Relaxed point defects in Sc2C (P-3m1)

Each is one defect in a periodic cell, named by the atoms that it adds and removes. Nearby atoms may have rearranged, and its site needn't be the most stable one. Unless it was free, the lattice is the bulk crystal's, which may come from another functional.

Re in place of one Sc atom (C18ReSc35, net moment 0.9 μB), relaxed in r2SCAN:
54
Lattice="5.0069 -8.6723 0 -10.0139 0 0 -15.0208 8.6723 -11.2229" pbc="T T T"
C -16.676 -0.001 -11.212
C -13.354 -0.001 -11.212
C -20.022 0.136 -11.163
C -21.576 2.828 -11.163
C -18.467 2.828 -11.163
C -15.015 2.886 -11.177
C -20.022 5.795 -11.212
C -16.691 5.789 -11.177
C -13.339 5.789 -11.177
Re -20.022 1.931 -10.319
Sc -18.335 -0.93 -9.965
Sc -11.695 -0.93 -9.965
Sc -16.702 1.9 -9.965
Sc -13.329 1.9 -9.965
Sc -21.656 4.822 -9.965
Sc -18.388 4.821 -9.965
Sc -20.022 7.712 -9.988
Sc -15.015 4.821 -9.948
Sc -11.684 0.963 -6.879
Sc -8.338 0.963 -6.879
Sc -10.01 3.861 -6.879
Sc -13.345 -1.927 -6.837
Sc -10.01 -1.943 -6.823
Sc -6.676 -1.928 -6.837
Sc -15.017 0.969 -6.837
Sc -16.671 3.865 -6.822
Sc -13.364 3.865 -6.822
C -10.01 0.011 -5.659
C -11.671 2.888 -5.659
C -8.349 2.888 -5.659
C -11.678 -2.89 -5.587
C -8.343 -2.89 -5.587
C -5.004 -2.894 -5.623
C -13.345 0.004 -5.623
C -6.676 0.004 -5.623
C -15.017 2.894 -5.587
Sc -10.01 -3.853 -4.353
Sc -6.661 -3.861 -4.388
Sc -3.346 -3.861 -4.388
Sc -5.004 -0.962 -4.393
Sc -11.678 -0.948 -4.388
Sc -8.343 -0.948 -4.388
Sc -13.336 1.923 -4.388
Sc -10.01 1.929 -4.422
Sc -6.685 1.923 -4.388
Sc -5.001 -4.758 -1.293
Sc -8.29 0.939 -1.293
Sc -1.712 0.939 -1.293
Sc 0.006 -7.677 -1.212
Sc -1.678 -4.823 -1.168
Sc 1.69 -4.823 -1.167
Sc -6.695 -1.938 -1.212
Sc -3.307 -1.938 -1.212
Sc 0.006 -1.906 -1.167
